Relaxed structures: Fm-3m Cu(111) on F-43m ZnS(111)B

9 cells of Cu(111) on 4 of ZnS(111)B, with [1-10] along [10-1]; the film is strained by +0.3% and +0.3% in the plane and −0.1% along its normal. The learned potential PET-MAD placed the film on the substrate, for up to three pairs of terminations. DFT then relaxed up to 6 Å on each side of the interface, with the rest of the substrate held and the rest of the film rigid, and the same atoms of each slab alone.

The interface (Cu54S32Zn32), relaxed in r2SCAN+rVV10:
118
Lattice="7.595 0 0 3.7975 6.5775 0 0 0 50.4" pbc="T T F"
S 5.033 0.703 7.147
Zn 3.96 1.877 8.74
Zn 9.3 5.765 8.749
Zn 7.683 2.244 9.448
S 2.047 3.372 9.503
Zn 5.662 5.463 9.715
S 7.522 0.006 9.845
S 5.664 3.227 9.841
S 7.532 6.544 10.115
Zn 1.961 3.324 11.931
Zn 7.583 0.013 12.194
Zn 5.701 3.275 12.193
Zn 7.558 6.557 12.37
S 1.864 1.172 12.941
S 7.644 4.317 12.941
S 3.797 4.386 12.921
S 5.692 1.096 12.981
Zn 1.899 1.096 15.272
Zn 5.696 1.096 15.272
Zn 3.798 4.385 15.272
Zn 7.595 4.385 15.272
S 3.798 2.192 16.047
S 7.595 2.192 16.047
S 5.696 5.481 16.047
S 9.494 5.481 16.047
Zn 3.798 2.192 18.373
Zn 7.595 2.192 18.373
Zn 5.696 5.481 18.373
Zn 9.494 5.481 18.373
S 0 0 19.148
S 3.798 0 19.148
S 1.899 3.289 19.148
S 5.696 3.289 19.148
Zn 0 0 21.474
Zn 3.798 0 21.474
Zn 1.899 3.289 21.474
Zn 5.696 3.289 21.474
S 1.899 1.096 22.249
S 5.696 1.096 22.249
S 3.798 4.385 22.249
S 7.595 4.385 22.249
Zn 1.899 1.096 24.574
Zn 5.696 1.096 24.574
Zn 3.798 4.385 24.574
Zn 7.595 4.385 24.574
S 3.798 2.192 25.349
S 7.595 2.192 25.349
S 5.696 5.481 25.349
S 9.494 5.481 25.349
Zn 3.748 2.16 27.648
Zn 7.641 2.161 27.648
Zn 5.695 5.533 27.648
Zn 9.493 5.476 27.768
S 5.694 3.285 28.212
S 0.037 0.018 28.525
S 3.759 0.017 28.523
S 1.897 3.239 28.523
Zn 5.689 3.282 30.458
Zn 3.345 0.243 30.871
Zn 0.452 0.252 30.87
Zn 1.89 2.753 30.869
S 5.693 1.095 31.219
S 3.792 4.372 31.216
S 7.586 4.368 31.221
Cu 1.897 1.078 32.793
Cu 4.42 1.074 33.142
Cu 6.966 1.076 33.143
Cu 3.159 3.263 33.139
Cu 8.227 3.265 33.145
Cu 4.433 5.465 33.141
Cu 6.957 5.465 33.147
Cu 5.694 3.267 33.184
Cu 9.493 5.461 33.231
Cu 0.646 0.352 35.104
Cu 3.153 0.352 35.11
Cu 1.899 2.524 35.107
Cu 5.695 0.344 35.206
Cu 4.426 2.535 35.188
Cu 6.963 2.534 35.188
Cu 3.164 4.728 35.205
Cu 5.694 4.73 35.188
Cu 8.228 4.729 35.205
Cu 3.152 1.798 37.203
Cu 5.692 1.799 37.233
Cu 8.234 1.798 37.203
Cu 4.423 3.997 37.234
Cu 6.962 3.998 37.233
Cu 9.492 3.985 37.228
Cu 5.693 6.198 37.203
Cu 8.217 6.195 37.229
Cu 10.768 6.195 37.227
Cu 1.899 1.074 39.271
Cu 4.43 1.074 39.271
Cu 6.962 1.074 39.271
Cu 3.164 3.266 39.271
Cu 5.696 3.266 39.271
Cu 8.228 3.266 39.271
Cu 4.43 5.459 39.271
Cu 6.962 5.459 39.271
Cu 9.494 5.459 39.271
Cu 0.628 0.336 41.3
Cu 3.159 0.336 41.3
Cu 5.691 0.336 41.3
Cu 1.894 2.528 41.3
Cu 4.425 2.528 41.3
Cu 6.957 2.528 41.3
Cu 3.159 4.721 41.3
Cu 5.691 4.721 41.3
Cu 8.223 4.721 41.3
Cu 3.16 1.798 43.323
Cu 5.692 1.798 43.323
Cu 8.224 1.798 43.323
Cu 4.426 3.99 43.323
Cu 6.958 3.99 43.323
Cu 9.489 3.99 43.323
Cu 5.692 6.183 43.323
Cu 8.224 6.183 43.323
Cu 10.755 6.183 43.323

The strained slab of Fm-3m Cu(111) alone (Cu54), relaxed in r2SCAN+rVV10:
54
Lattice="7.595 0 0 3.7975 6.5775 0 0 0 24" pbc="T T F"
Cu 1.894 1.061 6.903
Cu 4.426 1.061 6.903
Cu 6.958 1.061 6.903
Cu 3.16 3.254 6.903
Cu 5.692 3.254 6.903
Cu 8.223 3.254 6.903
Cu 4.426 5.446 6.903
Cu 6.957 5.446 6.903
Cu 9.489 5.446 6.903
Cu 0.627 0.33 8.928
Cu 3.159 0.33 8.928
Cu 5.69 0.33 8.928
Cu 1.893 2.522 8.928
Cu 4.425 2.522 8.928
Cu 6.956 2.522 8.928
Cu 3.159 4.715 8.928
Cu 5.69 4.715 8.928
Cu 8.222 4.715 8.928
Cu 3.156 1.79 10.97
Cu 5.688 1.79 10.97
Cu 8.219 1.79 10.97
Cu 4.422 3.982 10.97
Cu 6.954 3.982 10.97
Cu 9.485 3.982 10.97
Cu 5.688 6.175 10.97
Cu 8.219 6.175 10.97
Cu 10.751 6.175 10.97
Cu 1.895 1.061 13.013
Cu 4.427 1.061 13.013
Cu 6.959 1.061 13.013
Cu 3.161 3.253 13.013
Cu 5.693 3.253 13.013
Cu 8.225 3.253 13.013
Cu 4.427 5.446 13.013
Cu 6.959 5.446 13.013
Cu 9.49 5.446 13.013
Cu 0.625 0.323 15.041
Cu 3.156 0.323 15.041
Cu 5.688 0.323 15.041
Cu 1.891 2.515 15.041
Cu 4.422 2.515 15.041
Cu 6.954 2.515 15.041
Cu 3.156 4.708 15.041
Cu 5.688 4.708 15.041
Cu 8.22 4.708 15.041
Cu 3.157 1.785 17.064
Cu 5.689 1.785 17.064
Cu 8.22 1.785 17.064
Cu 4.423 3.977 17.064
Cu 6.955 3.977 17.064
Cu 9.486 3.977 17.064
Cu 5.689 6.17 17.064
Cu 8.22 6.17 17.064
Cu 10.752 6.17 17.064

The interface (Cu54S32Zn32), relaxed in r2SCAN+rVV10:
118
Lattice="7.595 0 0 3.7975 6.5775 0 0 0 48" pbc="T T F"
Zn 5.695 1.235 6.592
Zn 3.918 4.321 6.59
Zn 7.482 4.325 6.592
S 3.657 2.116 6.69
S 7.733 2.116 6.691
S 9.497 5.485 6.735
S 5.697 5.645 6.694
Zn 3.785 2.186 9.011
Zn 7.609 2.187 9.013
Zn 5.697 5.496 9.014
Zn 9.496 5.483 9.112
S 0.006 0.004 9.84
S 3.794 0.004 9.84
S 1.9 3.284 9.84
S 5.697 3.288 9.824
Zn 0 0 12.158
Zn 3.798 0 12.158
Zn 1.899 3.289 12.158
Zn 5.696 3.289 12.158
S 1.899 1.096 12.933
S 5.696 1.096 12.933
S 3.798 4.385 12.933
S 7.595 4.385 12.933
Zn 1.899 1.096 15.259
Zn 5.696 1.096 15.259
Zn 3.798 4.385 15.259
Zn 7.595 4.385 15.259
S 3.798 2.192 16.034
S 7.595 2.192 16.034
S 5.696 5.481 16.034
S 9.494 5.481 16.034
Zn 3.798 2.192 18.359
Zn 7.595 2.192 18.359
Zn 5.696 5.481 18.359
Zn 9.494 5.481 18.359
S 0 0 19.134
S 3.798 0 19.134
S 1.899 3.289 19.134
S 5.696 3.289 19.134
Zn 0 0 21.46
Zn 3.798 0 21.46
Zn 1.899 3.289 21.46
Zn 5.696 3.289 21.46
S 1.899 1.096 22.235
S 5.696 1.096 22.235
S 3.798 4.385 22.235
S 7.595 4.385 22.235
Zn 1.906 1.1 24.491
Zn 5.697 1.072 24.583
Zn 3.776 4.399 24.584
Zn 7.621 4.401 24.584
S 3.756 2.169 25.29
S 7.644 2.168 25.279
S 5.699 5.537 25.28
S 9.497 5.484 25.486
Zn 3.656 2.112 27.631
Zn 7.753 2.106 27.607
S 5.695 3.29 27.632
Zn 5.699 5.663 27.611
Zn 9.501 5.488 27.882
S 0.044 0.028 28.672
S 3.765 0.026 28.668
S 1.903 3.251 28.665
Zn 5.871 3.37 29.737
Cu 0.61 0.358 31.016
Cu 3.244 0.367 31.02
Cu 1.935 2.639 31.016
Cu 5.722 0.396 31.301
Cu 3.191 4.774 31.3
Cu 8.23 4.76 31.298
Cu 4.436 2.572 31.422
Cu 7.053 2.536 31.5
Cu 5.713 4.843 31.485
Cu 1.917 1.121 33.048
Cu 4.437 1.098 33.322
Cu 3.16 3.313 33.321
Cu 4.427 5.537 33.349
Cu 9.513 5.504 33.31
Cu 6.998 1.08 33.358
Cu 5.718 3.314 33.438
Cu 8.296 3.319 33.358
Cu 7.008 5.543 33.35
Cu 3.174 1.846 35.337
Cu 8.274 1.843 35.349
Cu 5.722 6.264 35.346
Cu 5.722 1.841 35.389
Cu 4.445 4.055 35.388
Cu 7.001 4.056 35.389
Cu 9.527 4.053 35.384
Cu 8.261 6.242 35.382
Cu 10.781 6.236 35.39
Cu 0.659 0.393 37.421
Cu 3.19 0.393 37.421
Cu 5.722 0.393 37.421
Cu 1.924 2.585 37.421
Cu 4.456 2.585 37.421
Cu 6.988 2.585 37.421
Cu 3.19 4.778 37.421
Cu 5.722 4.778 37.421
Cu 8.254 4.778 37.421
Cu 1.92 1.131 39.45
Cu 4.451 1.131 39.45
Cu 6.983 1.131 39.45
Cu 3.185 3.324 39.45
Cu 5.717 3.324 39.45
Cu 8.249 3.324 39.45
Cu 4.451 5.516 39.45
Cu 6.983 5.516 39.45
Cu 9.515 5.516 39.45
Cu 3.186 1.862 41.472
Cu 5.718 1.862 41.472
Cu 8.249 1.862 41.472
Cu 4.452 4.054 41.472
Cu 6.984 4.054 41.472
Cu 9.515 4.054 41.472
Cu 5.718 6.247 41.472
Cu 8.249 6.247 41.472
Cu 10.781 6.247 41.472
